Relaxed point defects in Ca5Mg4N6 (C2/m)

Each is one defect in a periodic cell, named by the atoms that it adds and removes. Nearby atoms may have rearranged, and its site needn't be the most stable one. Unless it was free, the lattice is the bulk crystal's, which may come from another functional.

La in place of one Ca atom (Ca29LaMg24N36, charge -1, atomic moments summing to 0.9 μB), loosely relaxed in r2SCAN:
90
Lattice="0 -10.9561 0 9.5933 -5.4781 0.1033 0.0257 0 12.2678" pbc="T T T"
Ca 3.204 -5.48 0.034
Ca 6.438 -14.545 0.072
Ca 9.575 -12.901 0.105
Ca 6.412 -7.373 0.08
La 9.592 -5.482 0.105
N 8.353 -10.95 1.639
N 5.168 -5.481 1.594
N 5.424 -12.906 1.718
N 1.993 -10.929 1.69
N 5.427 -9.001 1.704
N 2.231 -7.425 1.665
N 2.226 -3.532 1.669
N 8.64 -14.427 1.84
N 8.593 -7.441 1.79
Ca 1.072 -5.486 2.141
Ca 4.283 -10.954 2.212
Mg 4.251 -7.341 2.214
Mg 4.255 -3.618 2.205
Mg 1.055 -1.878 2.232
Mg 7.441 -12.797 2.282
Mg 1.077 -9.066 2.273
Mg 7.443 -9.108 2.268
Ca 7.465 -5.45 2.289
Mg 5.353 -12.816 4.009
Mg 5.356 -9.099 4.011
Mg 2.174 -7.312 3.994
Ca 5.312 -5.477 4.049
Mg 2.17 -3.639 3.978
Mg 8.56 -14.55 4.071
Ca 2.12 -10.959 4.067
Ca 8.532 -10.954 4.082
Mg 8.54 -7.342 4.051
N 0.996 -8.976 4.546
N 4.193 -7.437 4.546
N 4.188 -3.523 4.543
N 0.977 -1.984 4.502
N 7.374 -12.895 4.602
N 7.376 -9.014 4.59
N 1.242 -5.478 4.621
N 4.444 -10.958 4.665
N 7.626 -5.471 4.74
Ca 0.013 -0.003 6.132
Ca 6.399 -14.53 6.193
Ca 6.411 -10.966 6.177
Ca 3.213 -9.053 6.164
Ca 9.603 -9.065 6.218
Ca 0.018 -7.374 6.15
Ca 6.4 -7.391 6.203
Ca 3.21 -5.476 6.19
Ca 3.227 -1.914 6.175
N 1.995 -10.968 7.626
N 8.379 -10.965 7.747
N 5.175 -5.485 7.703
N 5.431 -12.918 7.822
N 5.43 -9.004 7.825
N 8.629 -7.468 7.825
N 2.242 -7.428 7.777
N 2.247 -3.546 7.766
N 8.639 -14.461 7.864
Ca 4.309 -10.964 8.317
Mg 1.076 -9.099 8.318
Ca 1.089 -5.486 8.286
Ca 7.499 -5.489 8.301
Mg 1.065 -1.889 8.297
Mg 7.449 -12.804 8.39
Mg 7.449 -9.13 8.373
Mg 4.262 -7.345 8.357
Mg 4.269 -3.627 8.357
Mg 8.56 -14.567 10.136
Ca 2.159 -10.988 10.078
Mg 8.546 -7.377 10.094
Mg 2.174 -7.335 10.1
Mg 2.18 -3.643 10.087
Mg 5.363 -12.824 10.163
Ca 8.549 -10.959 10.226
Mg 5.373 -9.099 10.152
Ca 5.338 -5.491 10.156
N 0.983 -2.011 10.531
N 1.023 -9.002 10.576
N 7.392 -12.91 10.698
N 7.393 -9.019 10.704
N 4.191 -7.442 10.661
N 1.269 -5.491 10.728
N 7.626 -5.515 10.678
N 4.198 -3.539 10.652
N 4.455 -10.959 10.773
Ca 6.417 -10.961 12.335
Ca 3.216 -9.069 12.288
Ca 0.044 -3.544 12.262
Ca 3.175 -1.896 12.295

La in place of one Ca atom (Ca29LaMg24N36, charge -3), loosely relaxed in r2SCAN:
90
Lattice="0 -10.9561 0 9.5933 -5.4781 0.1033 0.0257 0 12.2678" pbc="T T T"
Ca 3.201 -5.475 0.034
Ca 6.475 -14.56 0.072
Ca 9.573 -12.92 0.119
Ca 6.398 -10.949 0.076
Ca 6.456 -7.329 0.101
N 5.161 -5.469 1.599
N 5.411 -12.884 1.73
N 1.997 -10.924 1.719
N 8.332 -10.936 1.668
N 5.435 -8.984 1.716
N 2.219 -7.404 1.676
N 2.222 -3.517 1.681
N 8.571 -7.416 1.833
N 8.621 -14.407 1.88
Ca 1.055 -5.463 2.139
Ca 4.286 -10.927 2.226
Mg 4.244 -7.336 2.198
Mg 4.254 -3.602 2.189
Mg 1.044 -1.861 2.226
Mg 7.425 -12.783 2.287
Mg 1.069 -9.064 2.26
Mg 7.443 -9.095 2.276
Ca 7.457 -5.424 2.325
Mg 5.346 -12.801 4.011
Mg 5.364 -9.077 4.016
Mg 2.171 -7.296 3.983
Ca 5.309 -5.473 4.032
Mg 2.175 -3.624 3.973
Mg 8.563 -14.526 4.082
Ca 2.117 -10.953 4.069
Ca 8.524 -10.952 4.081
Mg 8.534 -7.332 4.056
N 4.188 -7.428 4.548
N 0.971 -1.977 4.507
N 7.364 -12.883 4.617
N 1 -8.961 4.553
N 7.379 -9.008 4.613
N 1.239 -5.463 4.621
N 4.194 -3.513 4.553
N 4.447 -10.94 4.674
N 7.622 -5.455 4.766
Ca 0.016 -10.956 6.137
Ca 6.397 -14.526 6.19
Ca 6.411 -10.95 6.193
Ca 3.21 -9.054 6.154
Ca 9.596 -9.067 6.212
Ca 0.026 -7.356 6.163
Ca 6.41 -7.362 6.22
Ca 3.218 -5.459 6.182
Ca 3.229 -1.887 6.186
N 2.002 -10.964 7.61
N 5.177 -5.478 7.705
N 5.431 -12.9 7.823
N 8.385 -10.952 7.757
N 5.437 -8.99 7.826
N 2.244 -7.411 7.76
N 8.627 -7.45 7.817
N 2.261 -3.538 7.755
N 8.651 -14.439 7.87
Ca 4.314 -10.942 8.343
Mg 1.089 -9.087 8.315
Ca 1.1 -5.468 8.294
Ca 7.506 -5.461 8.31
Mg 1.063 -1.897 8.293
Mg 7.45 -12.792 8.401
Mg 7.454 -9.115 8.391
Mg 4.26 -7.342 8.357
Mg 4.28 -3.614 8.363
Mg 8.581 -14.553 10.147
Ca 2.166 -10.992 10.052
Mg 2.18 -7.322 10.095
Mg 8.558 -7.349 10.115
Mg 2.201 -3.638 10.087
Mg 5.371 -12.816 10.182
Ca 8.569 -10.951 10.238
Mg 5.38 -9.082 10.179
Ca 5.339 -5.493 10.152
N 1.053 -8.998 10.541
N 1.006 -2.013 10.491
N 4.214 -3.535 10.642
N 7.403 -12.897 10.695
N 7.406 -9.009 10.696
N 4.187 -7.435 10.659
N 1.292 -5.481 10.708
N 7.628 -5.492 10.66
N 4.466 -10.95 10.776
La 0.04 -10.945 12.263
Ca 3.169 -9.092 12.274
Ca 0.051 -3.492 12.257
Ca 3.146 -1.859 12.299

La in place of one Ca atom (Ca29LaMg24N36, charge -2, atomic moments summing to 0.5 μB), relaxed in r2SCAN:
90
Lattice="0 -10.9561 0 9.5933 -5.4781 0.1033 0.0257 0 12.2678" pbc="T T T"
Ca 3.095 -5.521 0.044
Ca 3.208 -1.919 0.047
La 9.57 -12.802 0.114
Ca 6.526 -10.995 0.075
Ca 6.389 -7.394 0.089
N 1.985 -10.956 1.551
N 5.16 -5.482 1.601
N 5.398 -12.92 1.717
N 5.446 -8.949 1.749
N 2.223 -3.518 1.691
N 8.324 -10.916 1.848
N 2.231 -7.426 1.761
N 8.61 -7.423 1.753
N 8.596 -14.504 1.869
Ca 4.324 -10.92 2.136
Mg 1.053 -9.114 2.225
Mg 4.244 -7.326 2.237
Ca 7.46 -5.489 2.24
Mg 4.247 -3.638 2.202
Mg 1.04 -1.86 2.17
Mg 7.418 -12.809 2.328
Mg 7.456 -9.088 2.318
Ca 1.061 -5.456 2.268
Mg 5.319 -12.804 4.008
Ca 2.147 -10.971 3.997
Mg 5.364 -9.081 4.014
Mg 2.167 -7.334 3.997
Mg 8.561 -7.316 4.05
Ca 5.325 -5.473 4.04
Mg 2.175 -3.598 3.994
Mg 8.55 -14.589 4.062
Ca 8.481 -10.96 4.182
N 0.999 -9.013 4.533
N 0.986 -1.952 4.511
N 7.343 -12.943 4.607
N 4.441 -10.937 4.639
N 7.379 -8.963 4.617
N 4.194 -7.423 4.571
N 4.189 -3.528 4.564
N 1.247 -5.47 4.696
N 7.622 -5.486 4.72
Ca 0.021 -10.955 6.131
Ca 0.021 -7.395 6.148
Ca 6.388 -14.541 6.19
Ca 6.384 -10.966 6.215
Ca 3.218 -9.057 6.156
Ca 9.594 -9.059 6.224
Ca 6.424 -7.371 6.201
Ca 3.238 -5.476 6.164
Ca 3.208 -1.889 6.203
N 2.001 -10.99 7.646
N 8.378 -10.964 7.679
N 5.185 -5.472 7.746
N 8.641 -14.499 7.836
N 5.408 -12.897 7.793
N 5.438 -9.003 7.818
N 2.266 -7.463 7.763
N 8.625 -7.439 7.849
N 2.251 -3.5 7.771
Ca 1.137 -5.484 8.214
Ca 4.297 -10.936 8.34
Mg 1.086 -9.136 8.314
Mg 1.043 -1.875 8.315
Mg 7.443 -12.841 8.377
Mg 7.453 -9.096 8.381
Mg 4.289 -7.339 8.366
Ca 7.487 -5.49 8.374
Mg 4.267 -3.617 8.363
Mg 2.2 -7.351 10.047
Mg 5.367 -12.797 10.133
Ca 2.159 -11.012 10.116
Ca 8.552 -10.953 10.114
Mg 2.173 -3.624 10.072
Mg 8.586 -14.608 10.152
Mg 5.378 -9.12 10.18
Mg 8.572 -7.346 10.202
Ca 5.312 -5.453 10.238
N 1.056 -9.061 10.514
N 7.379 -12.939 10.575
N 1.31 -5.472 10.561
N 4.186 -3.485 10.649
N 0.999 -1.977 10.616
N 7.402 -9.01 10.689
N 4.213 -7.451 10.669
N 4.455 -10.966 10.783
N 7.646 -5.5 10.817
Ca 6.481 -14.474 12.331
Ca 0.033 -10.955 12.262
Ca 3.157 -9.039 12.274
Ca 9.602 -9.153 12.366

La in place of one Ca atom (Ca29LaMg24N36, atomic moments summing to 0.5 μB), loosely relaxed in r2SCAN:
90
Lattice="0 -10.9561 0 9.5933 -5.4781 0.1033 0.0257 0 12.2678" pbc="T T T"
Ca 0.001 -7.383 0
Ca 3.2 -5.478 0.038
Ca 6.399 -14.537 0.081
Ca 6.411 -7.388 0.077
N 8.367 -10.959 1.619
N 5.156 -5.48 1.595
N 5.416 -12.918 1.699
N 1.963 -10.963 1.653
N 5.415 -9 1.696
N 2.227 -7.432 1.663
N 2.223 -3.53 1.665
N 8.616 -14.458 1.775
N 8.614 -7.458 1.765
Ca 4.28 -10.965 2.198
Mg 4.246 -7.333 2.225
Ca 1.083 -5.486 2.162
Mg 4.244 -3.628 2.226
Mg 7.44 -12.801 2.275
Mg 1.059 -9.066 2.251
Mg 7.439 -9.118 2.273
Ca 7.45 -5.487 2.276
Mg 1.052 -1.901 2.254
Mg 5.354 -12.815 4.004
Mg 5.351 -9.105 4.002
Mg 2.169 -7.318 3.994
Mg 2.17 -3.645 3.995
Mg 8.548 -14.572 4.061
Ca 2.118 -10.958 4.062
Ca 8.531 -10.954 4.075
Mg 8.542 -7.345 4.064
Ca 5.313 -5.477 4.062
N 0.986 -8.984 4.513
N 4.189 -7.442 4.544
N 4.188 -3.521 4.544
N 0.981 -1.982 4.506
N 7.378 -12.905 4.583
N 7.372 -9.014 4.581
N 1.241 -5.481 4.633
N 4.441 -10.961 4.65
N 7.626 -5.482 4.729
Ca 0.016 -3.581 6.132
Ca 0.016 -0.001 6.133
Ca 6.401 -14.53 6.197
Ca 9.604 -12.857 6.236
Ca 6.414 -10.96 6.17
Ca 3.213 -9.05 6.17
Ca 6.393 -7.395 6.196
Ca 3.208 -5.484 6.197
Ca 3.229 -1.914 6.172
N 1.996 -10.958 7.641
N 8.38 -10.963 7.736
N 5.18 -5.485 7.719
N 5.429 -12.92 7.821
N 5.433 -9 7.827
N 2.243 -7.428 7.786
N 2.247 -3.537 7.785
N 8.634 -14.462 7.859
N 8.64 -7.46 7.858
Ca 4.308 -10.963 8.308
Mg 1.072 -9.096 8.306
Ca 1.091 -5.486 8.295
Ca 7.502 -5.49 8.306
Mg 1.078 -1.868 8.304
Mg 7.447 -12.797 8.372
Mg 7.454 -9.125 8.37
Mg 4.265 -7.34 8.366
Mg 4.269 -3.63 8.363
Mg 8.561 -14.543 10.113
Mg 5.374 -12.812 10.144
Ca 2.169 -10.95 10.094
Mg 5.377 -9.108 10.14
Mg 8.569 -7.378 10.114
Mg 2.179 -7.322 10.095
Mg 2.183 -3.642 10.093
Ca 8.537 -10.959 10.207
Ca 5.341 -5.48 10.17
N 1 -8.98 10.597
N 1.01 -1.984 10.596
N 7.393 -12.913 10.703
N 7.397 -9.01 10.705
N 4.204 -7.443 10.669
N 7.657 -5.483 10.715
N 4.207 -3.525 10.672
N 4.464 -10.96 10.775
N 1.254 -5.482 10.752
Ca 6.424 -10.963 12.329
Ca 3.22 -9.051 12.291
Ca 3.21 -1.906 12.288
La 0.028 -0.002 12.263
Ca 9.616 -9.062 12.367

La in place of one Ca atom (Ca29LaMg24N36, charge +2, atomic moments summing to 0.7 μB), loosely relaxed in r2SCAN:
90
Lattice="0 -10.9561 0 9.5933 -5.4781 0.1033 0.0257 0 12.2678" pbc="T T T"
Ca 3.171 -5.484 0.037
Ca 6.427 -14.518 0.08
N 8.363 -10.951 1.593
N 5.164 -5.486 1.57
N 8.594 -14.462 1.703
N 5.435 -12.94 1.69
N 1.944 -10.935 1.689
N 5.432 -8.986 1.694
N 2.223 -7.417 1.654
N 8.619 -7.445 1.72
N 2.227 -3.522 1.656
Ca 4.332 -10.975 2.052
Mg 1.004 -9.031 2.148
Ca 1.066 -5.474 2.13
Mg 7.456 -12.785 2.226
Mg 7.457 -9.115 2.231
Mg 4.248 -7.329 2.197
Ca 7.473 -5.488 2.174
Mg 4.252 -3.643 2.195
Mg 1.04 -1.886 2.173
Mg 8.486 -14.579 4.005
Mg 5.379 -12.856 3.96
Mg 5.371 -9.075 3.954
Mg 2.178 -7.291 3.962
Mg 8.533 -7.33 4.009
Ca 5.318 -5.482 4.035
Mg 2.171 -3.642 3.956
Ca 8.522 -10.951 4.066
La 2.139 -10.874 4.14
N 0.915 -8.935 4.436
N 4.178 -7.458 4.54
N 4.178 -3.522 4.543
N 0.995 -1.953 4.46
N 7.381 -12.906 4.579
N 4.502 -10.991 4.57
N 7.378 -9.001 4.571
N 1.236 -5.476 4.617
N 7.637 -5.487 4.656
Ca 6.393 -14.536 6.214
Ca 9.565 -12.848 6.23
Ca 6.427 -10.969 6.197
Ca 9.591 -9.046 6.22
Ca 6.409 -7.38 6.203
Ca 3.21 -5.465 6.198
Ca 3.313 -8.94 6.301
Ca 3.28 -1.984 6.259
Ca 9.475 -5.48 6.359
N 1.996 -10.943 7.611
N 8.364 -10.96 7.719
N 5.175 -5.469 7.742
N 5.418 -12.92 7.821
N 5.409 -8.987 7.819
N 2.249 -7.422 7.813
N 2.241 -3.522 7.803
N 8.62 -14.501 7.853
N 8.624 -7.413 7.852
Mg 1.062 -9.089 8.318
Ca 1.087 -5.48 8.271
Mg 1.066 -1.855 8.316
Mg 7.446 -12.83 8.403
Ca 4.303 -10.964 8.35
Mg 7.444 -9.084 8.392
Mg 4.281 -7.288 8.422
Ca 7.436 -5.485 8.425
Mg 4.27 -3.645 8.411
Ca 2.141 -10.946 10.112
Mg 5.362 -9.095 10.148
Mg 2.16 -7.323 10.095
Mg 2.158 -3.628 10.093
Mg 8.58 -14.583 10.179
Mg 5.371 -12.809 10.156
Ca 8.533 -10.944 10.175
Mg 8.578 -7.33 10.181
Ca 5.332 -5.462 10.265
N 1.009 -9.004 10.635
N 1.01 -1.944 10.632
N 7.403 -12.911 10.688
N 7.392 -8.997 10.687
N 4.188 -7.433 10.667
N 1.235 -5.475 10.735
N 4.184 -3.51 10.662
N 4.435 -10.954 10.812
N 7.656 -5.478 10.849
Ca 9.603 -12.836 12.32
Ca 6.453 -10.944 12.285
Ca 9.616 -9.055 12.342
Ca 3.217 -9.004 12.27
Ca 6.435 -7.39 12.333
Ca 3.229 -1.956 12.256
Ca 9.615 -5.479 12.359

La in place of one Ca atom (Ca59LaMg48N72, charge +1), relaxed in r2SCAN:
180
Lattice="-12.7781 0 5.9961 6.4084 -10.9561 6.2028 6.4084 10.9561 6.2028" pbc="T T T"
Mg 1.068 -1.899 2.248
Ca -2.181 0 2.183
Mg 1.071 1.897 2.247
Mg 2.172 -3.646 3.997
Mg -1.035 -1.845 3.967
Ca -4.301 -0.001 3.979
Mg -1.032 1.845 3.965
Mg 2.172 3.645 3.997
Ca 2.121 -0.002 4.051
N -5.412 -1.968 4.438
N -5.412 1.967 4.438
N 4.18 -7.428 4.534
N -2.208 -3.509 4.467
N 4.19 -3.522 4.547
N 0.99 -1.974 4.502
N -8.342 0 4.508
N 0.992 1.972 4.504
N -2.207 3.508 4.467
N 4.191 3.521 4.546
N 4.182 7.428 4.534
N 1.239 -5.486 4.624
N -1.967 0.001 4.602
N 1.241 5.486 4.624
N 4.438 0 4.658
Ca -3.184 -5.479 6.099
Ca -6.372 -3.575 6.068
Ca 0.015 -3.576 6.144
Ca -3.186 -1.911 6.107
Ca -6.4 -0.001 6.084
Ca -3.185 1.91 6.106
Ca -6.369 3.574 6.068
Ca 0.017 3.576 6.144
Ca -3.184 5.478 6.098
Ca 3.165 -9.031 6.155
Ca 6.409 -7.341 6.202
Ca 3.216 -5.492 6.177
Ca 6.409 -3.575 6.202
Ca 3.22 -1.918 6.181
Ca 0.007 -0.001 6.166
Ca 6.409 -0.001 6.202
Ca 3.219 1.916 6.181
Ca 6.409 3.572 6.202
Ca 3.217 5.489 6.176
Ca 6.408 7.341 6.202
Ca 3.168 9.03 6.155
N -1.212 -5.48 7.649
N -10.822 -0.001 7.579
N -4.417 -0.002 7.617
N -1.212 5.478 7.649
N 5.193 -5.503 7.72
N -4.163 -3.527 7.728
N -7.366 -1.956 7.692
N 1.988 -0.001 7.68
N -7.366 1.954 7.692
N -4.163 3.524 7.727
N 5.192 5.501 7.72
N 5.45 -9.037 7.82
N 2.247 -7.447 7.799
N 2.239 -3.528 7.799
N -0.961 -1.958 7.763
N 5.433 -1.968 7.83
N -0.96 1.956 7.763
N 5.433 1.966 7.832
N 2.239 3.526 7.799
N 2.247 7.446 7.799
N 5.447 9.035 7.818
Ca -5.3 -5.49 8.214
Mg -8.527 -3.626 8.231
Ca -8.503 -0.001 8.21
Mg -8.526 3.625 8.232
Ca -5.299 5.489 8.214
Mg 1.062 -9.102 8.332
Mg -2.137 -7.335 8.291
Ca 1.099 -5.487 8.288
Mg -2.134 -3.627 8.295
Mg -5.335 -1.86 8.263
Mg 1.067 -1.859 8.333
Ca -2.109 -0.001 8.258
Ca 4.301 -0.001 8.32
Mg -5.334 1.858 8.262
Mg 1.067 1.858 8.333
Mg -2.135 3.625 8.295
Ca 1.1 5.486 8.288
Mg -2.136 7.333 8.29
Mg 1.061 9.101 8.332
Mg 4.267 -7.352 8.371
Ca 7.499 -5.475 8.365
Mg 4.266 -3.636 8.367
Mg 7.459 -1.857 8.39
Mg 7.459 1.855 8.39
Mg 4.265 3.634 8.367
Ca 7.498 5.474 8.364
Mg 4.267 7.351 8.371
Mg -4.228 -7.352 10.029
Ca -7.459 -5.475 10.035
Mg -4.225 -3.635 10.032
Mg -7.419 -1.857 10.011
Mg -7.419 1.855 10.01
Mg -4.226 3.634 10.032
Ca -7.458 5.473 10.035
Mg -4.227 7.351 10.028
Mg -1.02 -9.102 10.067
Mg 2.177 -7.334 10.109
Ca -1.059 -5.488 10.112
Mg 2.174 -3.627 10.104
Mg -1.028 -1.859 10.067
Mg 5.374 -1.86 10.137
Ca -4.262 -0.001 10.079
Ca 2.148 -0.001 10.141
Mg -1.027 1.858 10.067
Mg 5.375 1.858 10.138
Mg 2.174 3.626 10.105
Ca -1.06 5.486 10.112
Mg 2.176 7.333 10.109
Mg -1.022 9.101 10.068
Ca 5.34 -5.49 10.186
Mg 8.568 -3.626 10.168
Ca 8.541 -0.001 10.189
Mg 8.566 3.625 10.168
Ca 5.339 5.489 10.185
N -5.409 -9.036 10.581
N -2.207 -7.447 10.6
N -2.199 -3.528 10.601
N -5.393 -1.968 10.569
N 1 -1.957 10.637
N -5.393 1.966 10.569
N 1 1.956 10.638
N -2.2 3.526 10.6
N -2.207 7.446 10.601
N -5.407 9.036 10.581
N -5.153 -5.502 10.68
N 4.202 -3.526 10.672
N 7.406 -1.956 10.708
N -1.948 0 10.719
N 7.406 1.955 10.709
N 4.202 3.525 10.672
N -5.153 5.502 10.68
N 1.252 -5.479 10.751
N 4.456 -0.001 10.782
N 10.857 0 10.816
N 1.252 5.479 10.751
Ca -3.122 -9.029 12.245
Ca -3.176 -5.491 12.223
Ca -3.179 -1.917 12.218
Ca 0.032 -0.001 12.234
Ca -3.179 1.916 12.219
Ca -3.177 5.49 12.222
Ca -3.125 9.028 12.245
Ca 0.023 -3.576 12.256
Ca 6.411 -3.575 12.332
Ca 3.227 -1.911 12.293
Ca 6.439 -0.001 12.315
Ca 3.225 1.91 12.294
Ca 0.023 3.576 12.255
Ca 6.409 3.574 12.332
La 12.813 -0.002 12.402
N -4.399 -0.002 13.741
N -1.2 -5.487 13.776
N 2.007 0 13.796
N -1.201 5.485 13.776
N -4.14 -7.429 13.865
N -4.15 -3.522 13.853
N 2.248 -3.509 13.933
N -0.95 -1.974 13.897
N 8.381 -0.001 13.891
N -0.951 1.972 13.897
N -4.152 3.52 13.852
N 2.247 3.507 13.932
N -4.141 7.427 13.866
N 5.452 -1.968 13.961
N 5.452 1.967 13.962
Ca -2.081 -0.001 14.347
Mg -2.131 -3.646 14.402
Mg 1.075 -1.844 14.433
Ca 4.341 0 14.42
Mg 1.073 1.844 14.434
Mg -2.133 3.645 14.402
Mg -1.029 -1.898 16.152
Ca 2.221 0 16.215
Mg -1.03 1.897 16.153

La in place of one Ca atom (Ca29LaMg24N36, charge +1), loosely relaxed in HSE06:
90
Lattice="0 -10.9561 0 9.5933 -5.4781 0.1033 0.0257 0 12.2678" pbc="T T T"
Ca 3.24 -9.023 0.041
Ca 0.002 -7.351 -0.001
Ca 3.197 -5.482 0.045
Ca 3.222 -1.942 0.041
N 1.967 -10.961 1.565
N 8.392 -10.959 1.61
N 5.162 -5.477 1.596
N 8.627 -14.52 1.71
N 5.42 -12.918 1.69
N 5.416 -9 1.69
N 2.228 -7.429 1.666
N 8.624 -7.397 1.699
N 2.225 -3.536 1.668
Ca 4.293 -10.966 2.194
Mg 1.07 -9.066 2.239
Mg 4.249 -7.328 2.241
Ca 1.104 -5.487 2.183
Mg 4.246 -3.63 2.241
Mg 1.062 -1.904 2.244
Mg 7.451 -12.823 2.262
Mg 7.449 -9.095 2.259
Ca 7.41 -5.484 2.295
Mg 5.361 -12.815 4.003
Ca 2.128 -10.966 4.025
Mg 5.355 -9.105 4.005
Mg 2.17 -7.326 4.004
Mg 2.171 -3.638 4.004
Mg 8.558 -14.591 4.054
Ca 8.53 -10.955 4.07
Mg 8.548 -7.327 4.069
Ca 5.288 -5.476 4.084
N 0.993 -9.005 4.504
N 4.191 -3.52 4.549
N 0.983 -1.969 4.497
N 7.393 -12.917 4.557
N 4.437 -10.962 4.643
N 7.386 -9.004 4.559
N 4.19 -7.442 4.551
N 1.24 -5.483 4.639
N 7.614 -5.48 4.712
Ca 0.017 -3.576 6.136
Ca 0.013 -0.002 6.131
Ca 6.398 -14.522 6.196
Ca 9.603 -12.862 6.233
Ca 6.421 -10.96 6.158
Ca 3.218 -9.041 6.171
Ca 6.385 -7.402 6.197
Ca 3.204 -5.48 6.206
Ca 3.233 -1.925 6.17
N 2.004 -10.955 7.656
N 8.382 -10.962 7.729
N 5.184 -5.484 7.727
N 5.426 -12.92 7.812
N 5.434 -8.999 7.823
N 2.23 -7.436 7.807
N 2.231 -3.524 7.81
N 8.628 -14.48 7.867
N 8.636 -7.445 7.873
Ca 4.331 -10.961 8.284
Mg 1.063 -9.109 8.307
Ca 1.092 -5.484 8.3
Ca 7.492 -5.491 8.343
Mg 1.07 -1.847 8.307
Mg 7.446 -12.805 8.36
Mg 7.454 -9.12 8.362
Mg 4.26 -7.341 8.365
Mg 4.263 -3.629 8.361
Mg 8.551 -14.537 10.123
Mg 5.368 -12.809 10.127
Ca 2.213 -10.953 10.075
Mg 5.377 -9.111 10.125
Mg 8.556 -7.382 10.125
Mg 2.169 -7.343 10.109
Mg 2.17 -3.618 10.105
Ca 8.517 -10.958 10.185
Ca 5.328 -5.481 10.176
N 7.39 -12.906 10.699
N 0.992 -9.042 10.657
N 7.397 -9.015 10.708
N 4.202 -7.444 10.676
N 4.2 -3.525 10.68
N 0.997 -1.92 10.664
N 4.46 -10.959 10.774
N 1.229 -5.483 10.76
N 7.657 -5.482 10.807
Ca 6.382 -14.497 12.327
La 0.034 -10.957 12.265
Ca 6.427 -10.961 12.322
Ca 6.394 -7.417 12.327
Ca 9.616 -9.099 12.369

La in place of one Ca atom (Ca29LaMg24N36, atomic moments summing to 0.5 μB), relaxed in HSE06:
90
Lattice="0 -10.9561 0 9.5933 -5.4781 0.1033 0.0257 0 12.2678" pbc="T T T"
Ca 3.197 -5.482 0.034
Ca 6.391 -14.522 0.079
Ca 6.399 -7.399 0.078
N 1.954 -10.962 1.63
N 8.368 -10.958 1.623
N 5.166 -5.479 1.589
N 5.415 -12.913 1.694
N 5.413 -9.005 1.693
N 2.225 -7.427 1.657
N 2.222 -3.535 1.658
N 8.611 -14.471 1.769
N 8.61 -7.445 1.765
Ca 4.279 -10.963 2.195
Mg 1.057 -9.063 2.248
Mg 4.247 -7.335 2.227
Ca 1.084 -5.485 2.154
Mg 4.244 -3.626 2.226
Mg 7.444 -12.805 2.269
Mg 7.442 -9.114 2.267
Ca 7.447 -5.484 2.286
Mg 1.054 -1.903 2.253
Mg 5.356 -12.816 4.004
Ca 2.116 -10.959 4.045
Mg 5.352 -9.105 4.003
Mg 2.171 -7.317 3.994
Mg 2.169 -3.647 3.993
Mg 8.548 -14.57 4.051
Ca 8.527 -10.956 4.078
Mg 8.545 -7.348 4.056
Ca 5.302 -5.478 4.061
N 0.988 -8.99 4.51
N 4.192 -7.438 4.545
N 4.191 -3.526 4.545
N 0.985 -1.977 4.507
N 7.38 -12.903 4.585
N 4.433 -10.962 4.645
N 7.377 -9.018 4.585
N 1.236 -5.483 4.624
N 7.62 -5.482 4.725
Ca 0.016 -3.575 6.131
Ca 0.014 -0.003 6.133
Ca 6.406 -14.523 6.198
Ca 9.605 -12.864 6.234
Ca 6.412 -10.96 6.169
Ca 3.214 -9.045 6.168
Ca 6.398 -7.399 6.197
Ca 3.21 -5.482 6.197
Ca 3.222 -1.919 6.169
N 2.003 -10.957 7.641
N 8.385 -10.96 7.742
N 5.188 -5.481 7.721
N 5.429 -12.915 7.819
N 5.431 -9.002 7.824
N 2.242 -7.424 7.781
N 2.244 -3.538 7.782
N 8.631 -14.467 7.856
N 8.637 -7.452 7.857
Ca 4.32 -10.962 8.305
Mg 1.071 -9.091 8.311
Ca 1.095 -5.483 8.287
Ca 7.504 -5.487 8.322
Mg 1.078 -1.87 8.313
Mg 7.45 -12.795 8.373
Mg 7.453 -9.124 8.372
Mg 4.266 -7.338 8.363
Mg 4.268 -3.627 8.361
Mg 8.562 -14.542 10.113
Mg 5.375 -12.815 10.141
Ca 2.173 -10.954 10.081
Mg 5.377 -9.106 10.138
Mg 8.569 -7.378 10.118
Mg 2.177 -7.326 10.098
Mg 2.179 -3.638 10.095
Ca 8.536 -10.958 10.212
Ca 5.341 -5.481 10.172
N 1.007 -8.994 10.597
N 1.015 -1.971 10.598
N 7.397 -12.908 10.707
N 7.399 -9.013 10.709
N 4.206 -7.439 10.67
N 1.251 -5.483 10.743
N 7.667 -5.483 10.738
N 4.208 -3.53 10.674
N 4.455 -10.961 10.777
Ca 6.423 -10.96 12.331
Ca 3.23 -9.041 12.288
Ca 0.026 -7.393 12.266
Ca 0.026 -3.572 12.265
Ca 3.222 -1.918 12.286
La 0.031 -0.003 12.263
